Relaxed surfaces of Li (Fm-3m)

Miller indices refer to the conventional cell with roughly a = 4.4 Å. A slab's termination, or an adsorbate's site, needn't be the most stable one. Unless it was free, the lattice is the bulk crystal's, which may come from another functional.

A (111) slab (Li4), relaxed in r2SCAN:
4
Lattice="3.0961 0 0 -1.5481 2.6813 0 0 0 21.6439" pbc="T T F"
Li 0 0 7.171
Li 0 1.788 9.589
Li 1.548 0.894 12.055
Li 0 0 14.473

A (111) slab with H added as an adsorbate (HLi16), relaxed in r2SCAN with the first 8 atoms held:
17
Lattice="6.1922 0 0 -3.0961 5.3626 0 0 0 21.6439" pbc="T T F"
Li 0 0 5.921
Li 3.096 0 5.921
Li -1.548 2.681 5.921
Li 1.548 2.681 5.921
Li 0 1.788 8.339
Li 3.096 1.788 8.339
Li -1.548 4.469 8.339
Li 1.548 4.469 8.339
Li 1.566 0.904 10.709
Li 4.627 0.904 10.709
Li 3.096 3.555 10.709
Li 0 3.575 11.042
Li 0 0 13.021
H 0 3.575 12.992
Li -1.525 2.695 13.176
Li 1.525 2.695 13.176
Li 0 5.336 13.176

A (111) slab with H added as an adsorbate (HLi16), relaxed in r2SCAN with the first 8 atoms held:
17
Lattice="6.1922 0 0 -3.0961 5.3626 0 0 0 21.6439" pbc="T T F"
Li 0 0 5.921
Li 3.096 0 5.921
Li -1.548 2.681 5.921
Li 1.548 2.681 5.921
Li 0 1.788 8.339
Li 3.096 1.788 8.339
Li -1.548 4.469 8.339
Li 1.548 4.469 8.339
Li 3.096 3.575 10.727
Li 1.518 0.911 10.837
Li 4.675 0.911 10.837
Li 0 3.54 10.837
Li 3.096 0 13.073
Li 1.683 2.759 13.368
Li 4.51 2.759 13.368
Li 3.096 5.207 13.368
H 3.096 3.575 14.111
